K5NCl2 (P4/mmm)

This crystal was built from K5NI2 (P4/mmm; itself a randomly generated crystal) by replacing I by Cl.

PBE: plane-wave DFT (VASP), gave the structure
SevenNet-0: machine-learned potential, relaxed for itself

Computing times, on virtual CPUs of a shared server
Method | k-points | One run
PBE (VASP) | 8×8×3 | 3.2 min on 2 CPUs
SevenNet-0 | n/a | under 1 s on 1 CPU
One run is the wall time to compute the 8-atom cell from scratch, at fixed geometry with those k-points, plus any analysis of its bands, orbitals and charges, which differs between methods.

A machine-learned potential finds that this structure, once disturbed, distorts and gains at least 50 meV per atom. The density of states is a broadened average over interpolated bands, and can be 20% or more from the value at the Fermi level itself. The orbitals' densities at the program's own Fermi level add up to more than the PBE density of states. Two such values in three are over 10% too low, and some by half.

{"space_group": "P4/mmm (No. 123)", "abc_angstrom": [4.81, 4.81, 11.226], "angles": [90, 90, 90], "sites": [["N", "1c", 0.5, 0.5, 0], ["K", "4i", 0, 0.5, 0.1434], ["K", "1d", 0.5, 0.5, 0.5], ["Cl", "2g", 0, 0, 0.3348]]}

Method | Formation energy (eV/atom) | Volume per atom (Å³) | Density of states at E_F (states/eV per atom)
PBE | −0.648 | 32.46 | 0.22
SevenNet-0 | −0.763 | 40.19 | n/a

It has no band gap in PBE, and the states at the Fermi level are mainly N p.

At 0 K, SevenNet-0 finds almost no stiffness against one strain.